Relaxed structures from a DFT study of these cases:
- a 2-atom Cu cluster on α-cristobalite SiO2(101) with 2.4 OSiMe3 and 2.4 OH per nm²
- a single Cu adatom on α-cristobalite SiO2(101) with 2.4 OSiMe3 and 2.4 OH per nm²
- a 3-atom Cu cluster on α-cristobalite SiO2(101) with 2.4 OSiMe3 and 2.4 OH per nm²
- a 4-atom Cu cluster on α-cristobalite SiO2(101) with 2.4 OSiMe3 and 2.4 OH per nm²
- a 5-atom Cu cluster on α-cristobalite SiO2(101) with 2.4 OSiMe3 and 2.4 OH per nm²
- a 6-atom Cu cluster on α-cristobalite SiO2(101) with 2.4 OSiMe3 and 2.4 OH per nm²

They can include metastable forms and reference structures, such as a clean host or a free molecule. Learned potentials proposed many of the starting structures, and made any amorphous part.

A slab (C12Cu2H48O64Si36), relaxed in r2SCAN+rVV10 with the first 40 atoms held:
162
Lattice="12.8567 0 0 -2.0524 12.6918 0 0 0 30.6" pbc="T T F"
H 7.08 2.814 2
H 3.353 5.987 2
H -0.375 9.16 2
H 8.755 12.333 2
H 1.73 0.184 2.474
H 10.859 3.357 2.474
H 7.132 6.53 2.474
H 3.405 9.703 2.474
O 5.86 1.102 3.332
O 2.133 4.275 3.332
O 11.262 7.448 3.332
O 7.535 10.621 3.332
Si 6.589 2.542 3.355
Si 2.862 5.715 3.355
Si -0.866 8.888 3.355
Si 8.264 12.061 3.355
Si 2.254 0.294 3.843
O 9.266 0.518 3.774
Si 11.383 3.467 3.843
O 5.539 3.691 3.774
Si 7.656 6.64 3.843
O 1.812 6.864 3.774
Si 3.929 9.813 3.843
O 10.942 10.037 3.774
O 0 2.816 3.898
O 9.129 5.989 3.898
O 5.402 9.162 3.898
O 1.675 12.335 3.898
Si 5.232 0.017 4.345
O 2.383 1.84 4.29
Si 1.505 3.19 4.345
O 11.512 5.013 4.29
Si 10.634 6.363 4.345
O 7.785 8.186 4.29
Si 6.907 9.536 4.345
O 4.058 11.358 4.29
O 7.806 2.577 4.414
O 4.078 5.75 4.414
O 0.351 8.923 4.414
O 9.48 12.096 4.414
Si 9.105 1.724 4.837
Si 5.377 4.893 4.848
Si 1.648 8.069 4.838
Si 10.779 11.23 4.848
O 10.412 2.672 4.866
O 6.682 5.845 4.865
O 2.957 9.014 4.864
O -0.781 12.196 4.867
O 5.266 0.634 5.837
O 1.515 3.821 5.845
O 10.678 7.001 5.828
O 6.945 10.152 5.846
O 8.899 1.135 6.319
O 5.175 4.308 6.337
O 1.422 7.478 6.318
O 10.593 10.573 6.311
O 9.568 5.111 7.235
O 5.804 8.271 7.249
O 2.037 11.462 7.239
Si 4.778 0.229 7.325
O 0.376 1.996 7.314
Si 10.21 6.593 7.315
Si 6.466 9.744 7.335
Si 1.084 3.45 7.357
O 3.597 6.914 7.698
O 11.048 0.593 7.775
Si 9.553 1.201 7.789
O 3.699 1.313 7.835
O 7.343 3.786 7.766
Si 5.836 4.361 7.811
Si 2.126 7.571 7.766
O 9.094 7.628 7.849
Si -1.624 10.65 7.795
O -0.13 10.047 7.853
O 5.363 10.788 7.884
O 0.005 4.496 7.959
O -1.52 12.212 8.212
O 6.038 0.262 8.333
Si 12.553 0.884 8.252
O 9.661 2.716 8.347
O 2.352 3.477 8.348
Si 8.841 4.106 8.28
O 11.466 6.669 8.326
Si 5.069 7.254 8.273
O 2.258 9.088 8.301
Si 1.372 10.453 8.325
O 5.911 5.88 8.374
O 7.698 9.773 8.379
O 8.644 0.307 8.759
O 4.945 3.458 8.8
O 1.219 6.721 8.79
O 10.289 9.803 8.792
Si 5.253 12.093 8.84
Si 3.596 2.564 8.851
Si -0.122 5.828 8.867
Si 8.958 8.886 8.866
O 12.627 1.333 9.84
O 8.887 4.724 9.778
O 5.013 7.866 9.775
O 1.453 11.108 9.792
H 8.461 5.574 9.931
H 4.642 8.747 9.894
H 12.333 2.204 10.132
O 3.345 2.058 10.349
H 0.633 11.34 10.307
O -0.33 5.477 10.43
O 8.749 8.319 10.351
O 5.098 11.658 10.378
H 0.092 8.559 10.537
H 7.549 2.094 10.644
H 5.868 1.669 10.972
H 11.224 8.306 10.957
Cu -1.456 12.544 11.017
H 3.875 4.968 11.246
H 9.799 0.288 11.289
C -0.601 8.212 11.312
H 6.42 9.899 11.32
C 6.88 1.634 11.377
H 0.875 3.589 11.414
H 6.904 6.06 11.511
H 2.282 6.822 11.495
Cu -0.961 10.459 11.564
H 5.233 3.965 11.742
Si -0.141 6.447 11.768
Si 5.36 12.579 11.751
Si 3.16 2.67 11.882
Si 8.123 8.173 11.884
C 4.196 4.218 11.973
H 8.53 5.681 12.109
H 5.691 8.492 12.088
C 6.559 9.151 12.1
H 0.847 1.963 12.151
C 1.338 2.947 12.166
C 7.7 6.384 12.188
C 7.181 12.632 12.157
H 6.913 2.256 12.276
C 1.628 6.524 12.319
H -0.439 8.799 12.25
H 7.602 11.675 12.464
H 1.989 5.577 12.713
H 10.578 5.731 12.787
H 9.768 9.784 12.784
H 3.296 11.717 12.762
H 3.205 0.454 12.935
H 9.408 0.654 12.968
H 4.175 4.682 12.962
H 4.777 1.251 13.133
C 3.701 1.41 13.128
C 11.625 5.739 13.091
H 1.73 7.275 13.108
C 9.394 8.799 13.094
H 6.582 9.667 13.061
C 4.338 11.781 13.082
H 1.15 3.379 13.153
H 7.297 6.299 13.202
H 10.249 8.133 13.2
H 11.917 4.708 13.303
H 4.685 10.768 13.282
H 11.706 6.308 14.021
H 4.37 12.34 14.02
H 3.406 1.74 14.128
H 8.94 8.913 14.082

A slab (C12Cu2H48O64Si36), relaxed in r2SCAN+rVV10 with the first 40 atoms held:
162
Lattice="12.8567 0 0 -2.0524 12.6918 0 0 0 30.6" pbc="T T F"
H 7.08 2.814 2
H 3.353 5.987 2
H -0.375 9.16 2
H 8.755 12.333 2
H 1.73 0.184 2.474
H 10.859 3.357 2.474
H 7.132 6.53 2.474
H 3.405 9.703 2.474
O 5.86 1.102 3.332
O 2.133 4.275 3.332
O 11.262 7.448 3.332
O 7.535 10.621 3.332
Si 6.589 2.542 3.355
Si 2.862 5.715 3.355
Si -0.866 8.888 3.355
Si 8.264 12.061 3.355
Si 2.254 0.294 3.843
O 9.266 0.518 3.774
Si 11.383 3.467 3.843
O 5.539 3.691 3.774
Si 7.656 6.64 3.843
O 1.812 6.864 3.774
Si 3.929 9.813 3.843
O 10.942 10.037 3.774
O 0 2.816 3.898
O 9.129 5.989 3.898
O 5.402 9.162 3.898
O 1.675 12.335 3.898
Si 5.232 0.017 4.345
O 2.383 1.84 4.29
Si 1.505 3.19 4.345
O 11.512 5.013 4.29
Si 10.634 6.363 4.345
O 7.785 8.186 4.29
Si 6.907 9.536 4.345
O 4.058 11.358 4.29
O 7.806 2.577 4.414
O 4.078 5.75 4.414
O 0.351 8.923 4.414
O 9.48 12.096 4.414
Si 9.106 1.72 4.835
Si 5.373 4.892 4.841
Si 1.654 8.071 4.833
O 10.407 2.677 4.865
O 6.68 5.843 4.865
O 2.954 9.025 4.864
Si 10.776 11.234 4.854
O -0.776 12.19 4.864
O 5.309 0.646 5.829
O 10.694 7 5.835
O 6.922 10.182 5.835
O 1.483 3.789 5.856
O 8.916 1.092 6.304
O 5.119 4.306 6.319
O 1.48 7.469 6.314
O 10.57 10.628 6.337
O 9.303 5.313 7.226
O 1.8 11.689 7.236
Si 4.663 0.392 7.28
Si 10.085 6.718 7.305
O 5.612 8.482 7.293
Si 6.37 9.909 7.327
O 0.192 2.131 7.44
Si 0.971 3.538 7.371
O 3.675 1.612 7.624
O 9.068 7.897 7.715
Si 9.501 1.323 7.788
O 7.226 3.791 7.789
Si 5.767 4.471 7.789
O -0.04 4.719 7.837
Si 2.072 7.713 7.794
Si -1.703 10.795 7.84
O 5.352 11.076 7.796
O -0.235 10.125 7.94
O 10.942 0.632 7.97
O 3.517 7.026 7.976
O 9.657 2.889 8.127
Si 8.721 4.202 8.248
O 5.926 6.028 8.188
O 2.21 9.274 8.163
O -1.561 12.348 8.229
Si 5.05 7.377 8.335
Si 1.27 10.587 8.296
O 5.806 0.342 8.427
Si 12.461 0.989 8.435
O 2.211 3.609 8.406
O 11.258 6.704 8.429
O 7.574 9.907 8.405
O 8.43 0.646 8.791
Si 3.516 2.731 8.782
O 4.805 3.71 8.838
Si -0.218 5.976 8.822
O 1.023 6.997 8.785
Si 8.879 9.048 8.834
Si 5.138 12.3 8.829
O 10.169 10.021 8.866
O 8.69 4.772 9.758
O 1.285 11.164 9.81
O 5.101 7.945 9.855
O 12.568 1.385 9.991
H 2.01 11.726 10.096
O 3.348 2.01 10.197
H 5.968 8.073 10.252
O 8.616 8.406 10.28
H 11.928 2.023 10.399
H 9.372 4.371 10.362
O -0.243 5.566 10.423
O 5.006 11.843 10.376
H 8.1 12.307 10.492
H 2.607 5.396 10.799
H 0.685 8.814 10.799
Cu 11.463 4.071 11.026
H 2.874 7.119 11.016
H 8.203 1.891 11.075
H -0.989 8.335 11.061
H 7.827 10.677 11.086
C 7.718 11.73 11.337
C 2.39 6.245 11.453
C 0.025 8.255 11.462
Cu 9.901 2.6 11.594
H 5.707 3.235 11.628
Si 0.553 6.481 11.644
H 10.223 6.211 11.736
Si 5.957 12.19 11.692
Si 3.505 2.125 11.833
H 4.969 0.133 11.938
H 4.452 4.416 11.94
Si 8.675 8.148 11.914
C 8.028 1.347 12.028
H 1.455 3.456 12.002
H 8.566 5.692 12.001
H 10.278 10.062 12.008
C 4.799 3.417 12.208
H 6.381 9.11 12.223
H 8.361 11.946 12.193
H 1.226 12.39 12.228
C 9.303 6.445 12.279
H 6.353 7.34 12.25
C 4.046 0.448 12.434
H 1.123 1.77 12.351
H 2.858 6.05 12.421
H 0.032 8.76 12.431
H 7.117 1.76 12.461
C 1.841 2.575 12.522
C 6.923 8.223 12.553
C 9.761 9.433 12.736
H 8.834 1.542 12.774
H 4.711 10.396 12.867
C 5.21 11.321 13.162
H 5.064 3.428 13.269
C -0.025 5.793 13.273
H 9.505 6.345 13.349
H 0.166 4.723 13.376
H 11.769 5.961 13.446
H 10.519 8.95 13.355
H 9.177 10.09 13.382
H 4.232 0.449 13.511
H 1.874 2.797 13.591
H 6.927 8.239 13.646
H 4.465 11.955 13.647
H 5.972 11.072 13.904
H 0.528 6.305 14.068

A slab (C12Cu2H48O64Si36), relaxed in r2SCAN+rVV10 with the first 40 atoms held:
162
Lattice="12.8567 0 0 -2.0524 12.6918 0 0 0 30.6" pbc="T T F"
H 7.08 2.814 2
H 3.353 5.987 2
H -0.375 9.16 2
H 8.755 12.333 2
H 1.73 0.184 2.474
H 10.859 3.357 2.474
H 7.132 6.53 2.474
H 3.405 9.703 2.474
O 5.86 1.102 3.332
O 2.133 4.275 3.332
O 11.262 7.448 3.332
O 7.535 10.621 3.332
Si 6.589 2.542 3.355
Si 2.862 5.715 3.355
Si -0.866 8.888 3.355
Si 8.264 12.061 3.355
Si 2.254 0.294 3.843
O 9.266 0.518 3.774
Si 11.383 3.467 3.843
O 5.539 3.691 3.774
Si 7.656 6.64 3.843
O 1.812 6.864 3.774
Si 3.929 9.813 3.843
O 10.942 10.037 3.774
O 0 2.816 3.898
O 9.129 5.989 3.898
O 5.402 9.162 3.898
O 1.675 12.335 3.898
Si 5.232 0.017 4.345
O 2.383 1.84 4.29
Si 1.505 3.19 4.345
O 11.512 5.013 4.29
Si 10.634 6.363 4.345
O 7.785 8.186 4.29
Si 6.907 9.536 4.345
O 4.058 11.358 4.29
O 7.806 2.577 4.414
O 4.078 5.75 4.414
O 0.351 8.923 4.414
O 9.48 12.096 4.414
Si 9.103 1.724 4.831
Si 1.649 8.064 4.84
O 10.411 2.67 4.867
Si 5.376 4.891 4.851
O 6.681 5.843 4.865
O 2.951 9.021 4.867
Si 10.779 11.237 4.859
O -0.773 12.19 4.865
O 5.306 0.653 5.824
O 1.55 3.804 5.842
O 10.669 6.993 5.834
O 6.906 10.145 5.853
O 8.854 1.132 6.301
O 5.17 4.297 6.339
O 1.437 7.446 6.312
O 10.596 10.671 6.365
O 9.387 5.186 7.21
O 1.894 11.59 7.206
Si 4.727 0.32 7.283
O 0.312 1.994 7.267
Si 1.014 3.451 7.321
Si 10.115 6.629 7.307
O 5.672 8.344 7.284
Si 6.381 9.794 7.348
O 3.671 1.462 7.7
O 10.979 0.593 7.756
Si 9.506 1.243 7.766
Si 5.779 4.41 7.835
O -0.07 4.555 7.782
Si 2.049 7.577 7.8
O 9.053 7.74 7.789
O 7.259 3.764 7.886
O 3.521 6.934 7.881
Si -1.717 10.767 7.889
O 5.315 10.902 7.863
O -0.212 10.177 7.991
O 2.163 9.143 8.204
Si 12.447 0.984 8.31
O 9.655 2.777 8.261
Si 8.782 4.137 8.287
O 5.903 5.946 8.314
Si 1.333 10.514 8.267
O 5.905 0.296 8.381
O 2.215 3.499 8.403
O 11.329 6.628 8.373
Si 5.024 7.312 8.358
O 7.606 9.819 8.403
O -1.627 12.298 8.409
O 8.538 0.433 8.754
Si 3.514 2.625 8.812
O 4.813 3.587 8.839
Si -0.218 5.793 8.811
O 1.069 6.772 8.79
Si 5.179 12.178 8.848
Si 8.878 8.936 8.87
O 10.188 9.892 8.851
O 12.397 1.635 9.794
O 8.933 4.722 9.791
O 5.118 7.919 9.84
O 1.617 11.107 9.788
H 12.087 2.541 9.893
H 8.403 5.487 10.04
H 1.454 12.04 9.983
O 3.312 1.911 10.236
O -0.363 5.218 10.312
O 8.668 8.316 10.334
H 4.331 8.247 10.362
O 5.042 11.811 10.411
H 7.917 2.263 10.703
H -0.038 8.257 10.819
H 6.57 6.106 10.982
H 11.088 7.921 11.011
Cu 2.717 9.834 10.97
H 6.258 1.87 11.145
H 7.915 11.662 11.061
H 10.087 0.72 11.168
H 6.219 9.777 11.165
C 7.3 1.774 11.459
C -0.788 7.801 11.473
H 2.119 6.026 11.611
C 7.59 12.531 11.636
H 0.926 3.22 11.676
Si 5.723 12.673 11.685
Si -0.351 6.022 11.771
Si 7.903 8.065 11.792
Si 3.114 2.09 11.876
H 3.926 4.425 11.864
C 7.185 6.341 11.853
Cu 2.638 7.838 11.906
H 0.715 1.51 12.019
H 7.93 5.556 12.003
C 6.589 9.335 12.088
H 4.617 0.141 12.202
C 1.32 2.385 12.259
H 7.424 2.331 12.392
H 5.217 3.34 12.353
H 10.338 5.071 12.439
H -0.778 8.37 12.406
H 0.868 12.368 12.364
C 4.148 3.53 12.451
C 1.401 5.963 12.461
C 3.649 0.459 12.597
H 5.723 8.887 12.583
H 8.013 12.44 12.64
H 6.514 6.301 12.717
H 6.974 10.126 12.732
C 11.34 5.09 12.874
H 11.674 4.054 12.98
H 1.657 5.051 13.002
H 9.675 9.188 13.111
H 4.381 11.097 13.051
H 1.554 6.802 13.172
H 9.905 7.436 13.162
C 9.157 8.227 13.161
H 1.189 2.615 13.32
C 4.976 11.992 13.258
H 3.943 3.765 13.499
H 6.376 0.035 13.735
H 3.738 0.497 13.685
H 11.275 5.526 13.873
H 5.744 11.717 13.982
H 8.627 8.187 14.117

A slab (C12Cu2H48O64Si36), relaxed in r2SCAN+rVV10 with the first 40 atoms held:
162
Lattice="12.8567 0 0 -2.0524 12.6918 0 0 0 30.6" pbc="T T F"
H 7.08 2.814 2
H 3.353 5.987 2
H -0.375 9.16 2
H 8.755 12.333 2
H 1.73 0.184 2.474
H 10.859 3.357 2.474
H 7.132 6.53 2.474
H 3.405 9.703 2.474
O 5.86 1.102 3.332
O 2.133 4.275 3.332
O 11.262 7.448 3.332
O 7.535 10.621 3.332
Si 6.589 2.542 3.355
Si 2.862 5.715 3.355
Si -0.866 8.888 3.355
Si 8.264 12.061 3.355
Si 2.254 0.294 3.843
O 9.266 0.518 3.774
Si 11.383 3.467 3.843
O 5.539 3.691 3.774
Si 7.656 6.64 3.843
O 1.812 6.864 3.774
Si 3.929 9.813 3.843
O 10.942 10.037 3.774
O 0 2.816 3.898
O 9.129 5.989 3.898
O 5.402 9.162 3.898
O 1.675 12.335 3.898
Si 5.232 0.017 4.345
O 2.383 1.84 4.29
Si 1.505 3.19 4.345
O 11.512 5.013 4.29
Si 10.634 6.363 4.345
O 7.785 8.186 4.29
Si 6.907 9.536 4.345
O 4.058 11.358 4.29
O 7.806 2.577 4.414
O 4.078 5.75 4.414
O 0.351 8.923 4.414
O 9.48 12.096 4.414
Si 9.102 1.724 4.832
Si 5.376 4.891 4.849
Si 1.649 8.065 4.84
O 10.411 2.669 4.867
O 6.681 5.843 4.865
O 2.952 9.02 4.867
Si 10.779 11.237 4.857
O -0.773 12.191 4.866
O 5.297 0.666 5.819
O 1.544 3.802 5.845
O 10.677 6.992 5.832
O 6.91 10.137 5.856
O 8.851 1.134 6.305
O 5.173 4.294 6.335
O 1.437 7.452 6.315
O 10.597 10.664 6.359
O 9.428 5.166 7.218
O 1.94 11.557 7.183
Si 4.746 0.299 7.281
O 0.333 1.983 7.278
Si 1.031 3.441 7.333
Si 10.137 6.618 7.307
O 5.705 8.32 7.298
Si 6.402 9.775 7.353
O 10.994 0.583 7.725
O 3.666 1.4 7.745
Si 9.518 1.227 7.765
Si 5.796 4.389 7.825
O -0.05 4.536 7.824
Si 2.065 7.572 7.797
O 9.063 7.719 7.786
O 7.283 3.758 7.855
O 3.536 6.926 7.855
Si -1.7 10.752 7.877
O 5.331 10.875 7.871
O -0.191 10.17 7.956
O 2.181 9.133 8.221
Si 12.455 0.964 8.303
O 9.665 2.757 8.277
Si 8.799 4.121 8.286
O 5.906 5.92 8.327
Si 1.351 10.506 8.255
O 5.943 0.292 8.355
O 2.248 3.482 8.397
O 11.358 6.633 8.363
Si 5.033 7.29 8.36
O 7.634 9.809 8.4
O -1.614 12.281 8.403
O 8.57 0.401 8.759
Si 3.535 2.598 8.823
O 4.849 3.538 8.819
Si -0.198 5.796 8.829
O 1.098 6.762 8.795
O 10.218 9.867 8.841
Si 5.199 12.16 8.843
Si 8.902 8.919 8.864
O 12.383 1.597 9.793
O 8.921 4.706 9.794
O 5.105 7.885 9.848
O 1.609 11.127 9.768
H 12.021 2.482 9.899
H 8.398 5.48 10.027
H 1.403 12.054 9.955
O 3.337 1.929 10.276
O -0.364 5.265 10.342
O 8.701 8.293 10.326
H 4.324 8.238 10.355
O 5.034 11.791 10.402
H 7.593 2.266 10.619
H -0.09 8.301 10.785
H 5.951 1.79 11.039
H 6.576 6.131 10.971
H 11.03 7.98 10.953
Cu 2.73 9.875 10.963
H 6.283 9.808 11.07
H 7.864 11.944 11.234
H 9.853 1.004 11.355
C 6.987 1.776 11.384
H 3.778 4.771 11.371
C -0.856 7.866 11.435
H 0.852 3.399 11.502
Si 7.596 0.038 11.697
H 2.043 6.135 11.735
C 9.466 0.079 11.787
Si -0.423 6.096 11.784
Si 7.915 8.082 11.778
Si 3.106 2.426 11.854
H 5.141 3.825 11.944
C 7.173 6.37 11.853
H 0.76 1.708 11.98
H 7.907 5.58 12.03
Cu 2.602 7.909 11.951
C 6.635 9.395 12.012
C 4.074 4.002 12.091
C 1.289 2.646 12.159
H 7.054 2.386 12.289
H 10.253 5.125 12.381
H -0.858 8.456 12.355
H 5.753 9.005 12.527
C 1.292 6.1 12.558
H 7.054 10.203 12.614
H 3.319 0.093 12.654
H 6.479 6.349 12.699
H 9.819 0.019 12.82
C 11.24 5.153 12.848
H 4.811 0.99 12.945
C 3.726 1.064 12.953
H 11.584 4.12 12.95
H 3.778 11.607 13.025
H 3.936 4.418 13.092
H 9.67 9.212 13.114
H 1.112 2.943 13.196
H 1.544 5.222 13.152
H 1.391 6.98 13.225
H 9.883 7.46 13.204
C 9.143 8.257 13.169
C 4.777 12.002 13.231
H 5.368 11.177 13.626
H 11.141 5.575 13.849
H 6.742 0.066 14.016
H 3.413 1.238 13.986
H 8.589 8.24 14.113

A slab (C12Cu2H48O64Si36), relaxed in PBEsol with the first 40 atoms held:
162
Lattice="12.8567 0 0 -2.0524 12.6918 0 0 0 30.6" pbc="T T F"
H 7.08 2.814 2
H 3.353 5.987 2
H -0.375 9.16 2
H 8.755 12.333 2
H 1.73 0.184 2.474
H 10.859 3.357 2.474
H 7.132 6.53 2.474
H 3.405 9.703 2.474
O 5.86 1.102 3.332
O 2.133 4.275 3.332
O 11.262 7.448 3.332
O 7.535 10.621 3.332
Si 6.589 2.542 3.355
Si 2.862 5.715 3.355
Si -0.866 8.888 3.355
Si 8.264 12.061 3.355
Si 2.254 0.294 3.843
O 9.266 0.518 3.774
Si 11.383 3.467 3.843
O 5.539 3.691 3.774
Si 7.656 6.64 3.843
O 1.812 6.864 3.774
Si 3.929 9.813 3.843
O 10.942 10.037 3.774
O 0 2.816 3.898
O 9.129 5.989 3.898
O 5.402 9.162 3.898
O 1.675 12.335 3.898
Si 5.232 0.017 4.345
O 2.383 1.84 4.29
Si 1.505 3.19 4.345
O 11.512 5.013 4.29
Si 10.634 6.363 4.345
O 7.785 8.186 4.29
Si 6.907 9.536 4.345
O 4.058 11.358 4.29
O 7.806 2.577 4.414
O 4.078 5.75 4.414
O 0.351 8.923 4.414
O 9.48 12.096 4.414
Si 9.107 1.718 4.847
Si 1.656 8.068 4.844
O 10.413 2.675 4.883
Si 5.376 4.89 4.855
O 6.685 5.845 4.881
O 2.96 9.026 4.882
Si 10.78 11.234 4.867
O -0.769 12.193 4.881
O 5.29 0.653 5.838
O 10.698 6.992 5.848
O 6.925 10.173 5.849
O 1.494 3.786 5.866
O 8.898 1.089 6.322
O 5.131 4.295 6.34
O 1.479 7.445 6.327
O 10.585 10.638 6.365
Si 4.703 0.376 7.32
O 9.367 5.263 7.265
Si 10.124 6.686 7.336
O 5.667 8.436 7.331
O 1.865 11.652 7.282
Si 1.019 3.52 7.397
Si 6.408 9.876 7.358
O 0.264 2.095 7.477
O 3.69 1.562 7.733
Si 9.54 1.283 7.796
O 7.273 3.747 7.787
Si 5.809 4.435 7.81
Si 2.112 7.669 7.801
O 9.085 7.846 7.771
O 10.994 0.587 7.896
O -0.015 4.684 7.882
O -0.192 10.105 7.948
Si -1.667 10.779 7.872
O 5.369 11.022 7.857
O 3.558 6.965 7.957
O 9.708 2.842 8.184
O 5.984 5.99 8.233
O 2.275 9.231 8.173
Si 8.76 4.159 8.293
Si 1.32 10.538 8.328
O -1.52 12.323 8.319
O 5.89 0.36 8.427
O 2.273 3.626 8.418
Si 5.084 7.331 8.367
O 7.628 9.901 8.426
Si 12.478 0.967 8.462
O 11.312 6.703 8.454
O 8.525 0.57 8.845
O 1.086 6.96 8.835
Si 3.55 2.725 8.86
O 4.872 3.671 8.888
Si -0.175 5.951 8.867
Si 8.917 9.019 8.879
O 10.226 9.977 8.907
Si 5.186 12.272 8.873
O 8.703 4.716 9.813
O 5.081 7.88 9.902
O 1.336 11.062 9.868
O 12.484 1.375 10.026
H 2.179 11.375 10.237
O 3.326 2.097 10.315
H 5.949 8.013 10.321
O 8.627 8.411 10.344
H 11.854 2.072 10.393
H 9.419 4.317 10.413
O 4.994 11.849 10.434
O -0.224 5.548 10.478
H 8.198 12.339 10.817
H 2.937 6.686 10.872
H 0.878 8.729 10.924
H 8.326 1.825 11.044
H 7.73 10.641 11.038
Cu 11.452 4.091 11.065
H 2.591 4.979 11.236
H -0.815 8.367 11.324
C 7.678 11.64 11.494
Cu 9.894 2.612 11.639
C 2.432 6.012 11.58
C 0.228 8.194 11.632
Si 0.618 6.38 11.742
H 10.233 6.17 11.821
Si 5.932 12.196 11.773
H 2.781 12.66 11.918
C 8.109 1.363 12.049
Si 3.383 1.981 11.964
H 5.586 3.119 11.998
H 8.54 5.69 12.01
Si 8.714 8.152 11.986
H 1.053 12.215 12.046
H 10.226 10.151 12.07
H 0.956 1.627 12.2
C 9.29 6.425 12.336
H 6.346 7.44 12.321
C 3.873 0.234 12.39
H 1.356 3.346 12.369
H 6.477 9.223 12.415
H 8.239 11.619 12.441
H 7.219 1.865 12.454
H 4.314 4.227 12.529
C 1.685 2.33 12.634
C 4.664 3.186 12.598
H 2.925 6.122 12.56
H 0.358 8.661 12.622
C 6.977 8.277 12.666
H 8.939 1.515 12.799
C 9.853 9.407 12.79
H 4.809 10.372 13.054
H 10.725 8.911 13.243
C 5.099 11.416 13.245
C -0.06 5.689 13.338
H -0.042 4.588 13.383
H 9.449 6.3 13.42
H 3.987 0.116 13.48
H 11.762 6.016 13.517
H 4.186 11.97 13.513
H 9.328 9.951 13.591
H 1.66 2.239 13.732
H 4.915 2.981 13.651
H 7.013 8.21 13.767
H 5.773 11.428 14.116
H 0.564 6.068 14.168

A slab (C12Cu2H48O64Si36), relaxed in rev-vdW-DF2 with the first 40 atoms held:
162
Lattice="12.8567 0 0 -2.0524 12.6918 0 0 0 30.6" pbc="T T F"
H 7.08 2.814 2
H 3.353 5.987 2
H -0.375 9.16 2
H 8.755 12.333 2
H 1.73 0.184 2.474
H 10.859 3.357 2.474
H 7.132 6.53 2.474
H 3.405 9.703 2.474
O 5.86 1.102 3.332
O 2.133 4.275 3.332
O 11.262 7.448 3.332
O 7.535 10.621 3.332
Si 6.589 2.542 3.355
Si 2.862 5.715 3.355
Si -0.866 8.888 3.355
Si 8.264 12.061 3.355
Si 2.254 0.294 3.843
O 9.266 0.518 3.774
Si 11.383 3.467 3.843
O 5.539 3.691 3.774
Si 7.656 6.64 3.843
O 1.812 6.864 3.774
Si 3.929 9.813 3.843
O 10.942 10.037 3.774
O 0 2.816 3.898
O 9.129 5.989 3.898
O 5.402 9.162 3.898
O 1.675 12.335 3.898
Si 5.232 0.017 4.345
O 2.383 1.84 4.29
Si 1.505 3.19 4.345
O 11.512 5.013 4.29
Si 10.634 6.363 4.345
O 7.785 8.186 4.29
Si 6.907 9.536 4.345
O 4.058 11.358 4.29
O 7.806 2.577 4.414
O 4.078 5.75 4.414
O 0.351 8.923 4.414
O 9.48 12.096 4.414
Si 1.654 8.065 4.849
Si 9.105 1.714 4.857
O 10.415 2.675 4.892
Si 5.374 4.887 4.861
O 6.687 5.844 4.891
O 2.961 9.024 4.891
Si 10.779 11.23 4.874
O -0.768 12.193 4.891
O 5.295 0.663 5.834
O 1.486 3.803 5.864
O 10.7 6.996 5.851
O 6.932 10.178 5.85
O 8.899 1.073 6.332
O 5.114 4.286 6.344
O 1.462 7.429 6.326
O 10.591 10.607 6.366
O 9.35 5.251 7.247
Si 4.677 0.376 7.303
Si 10.1 6.685 7.329
O 5.655 8.419 7.302
O 1.861 11.633 7.255
O 0.242 2.079 7.436
Si 0.985 3.518 7.388
Si 6.385 9.872 7.35
O 3.642 1.562 7.681
O 9.048 7.847 7.747
Si 9.53 1.257 7.818
O 7.259 3.712 7.779
Si 5.795 4.412 7.817
Si 2.106 7.638 7.8
O 5.326 11.018 7.823
O 10.986 0.558 7.936
O -0.072 4.665 7.88
O 3.554 6.923 7.938
Si -1.661 10.75 7.877
O -0.183 10.076 7.982
O 9.703 2.825 8.198
O 5.988 5.97 8.246
O 2.288 9.203 8.174
Si 8.748 4.143 8.278
Si 5.078 7.313 8.35
Si 1.341 10.521 8.326
O -1.5 12.305 8.292
O 5.859 0.381 8.423
Si 12.494 0.947 8.448
O 2.232 3.625 8.426
O 7.591 9.896 8.443
O 11.278 6.705 8.466
Si 3.512 2.704 8.837
O 1.07 6.929 8.827
O 8.498 0.545 8.858
O 4.843 3.648 8.887
Si -0.21 5.937 8.871
Si 8.891 9.008 8.876
O 10.207 9.965 8.908
Si 5.143 12.259 8.858
O 8.68 4.731 9.792
O 5.067 7.898 9.877
O 1.407 11.078 9.86
O 12.563 1.367 10.011
H 2.282 11.305 10.22
O 3.293 2.021 10.27
H 5.925 7.972 10.326
O 8.622 8.367 10.335
H 11.912 2.015 10.403
H 9.329 4.301 10.424
O 4.919 11.785 10.404
O -0.249 5.539 10.488
H 0.727 8.797 10.812
H 8.105 12.318 10.845
H 2.617 5.317 10.905
H 7.683 10.607 11.019
Cu 11.438 4.036 11.114
H 2.911 7.056 11.062
H -0.962 8.354 11.124
H 8.112 1.78 11.201
C 2.409 6.198 11.531
C 0.067 8.257 11.502
C 7.598 11.589 11.497
Cu 9.88 2.547 11.73
Si 0.567 6.471 11.71
H 5.646 3.178 11.758
H 10.201 6.12 11.827
Si 5.825 12.079 11.783
Si 3.426 2.071 11.922
H 4.86 0.048 12.01
Si 8.676 8.1 11.981
H 8.515 5.635 12.076
H 10.208 10.093 12.105
C 7.92 1.234 12.156
H 1.365 3.424 12.15
H 4.398 4.357 12.17
H 1.088 12.318 12.198
H 6.355 7.272 12.33
H 6.356 9.056 12.279
H 1.034 1.703 12.394
C 4.742 3.332 12.366
C 9.271 6.379 12.357
C 3.914 0.356 12.48
H 2.87 6.032 12.517
H 0.111 8.778 12.472
H 8.141 11.56 12.452
H 7.01 1.665 12.594
C 1.751 2.506 12.618
C 6.914 8.177 12.621
C 9.794 9.365 12.817
H 8.74 1.409 12.898
H 4.574 10.202 12.852
C 4.99 11.163 13.187
H 10.636 8.861 13.312
H 5.022 3.267 13.43
C -0.023 5.825 13.365
H 9.459 6.284 13.44
H 0.097 4.738 13.476
H 4.047 0.315 13.572
H 11.783 6.073 13.564
H 9.247 9.926 13.588
H 4.163 11.755 13.603
H 1.782 2.66 13.708
H 6.92 8.203 13.723
H 5.702 10.96 14.002
H 0.59 6.308 14.145
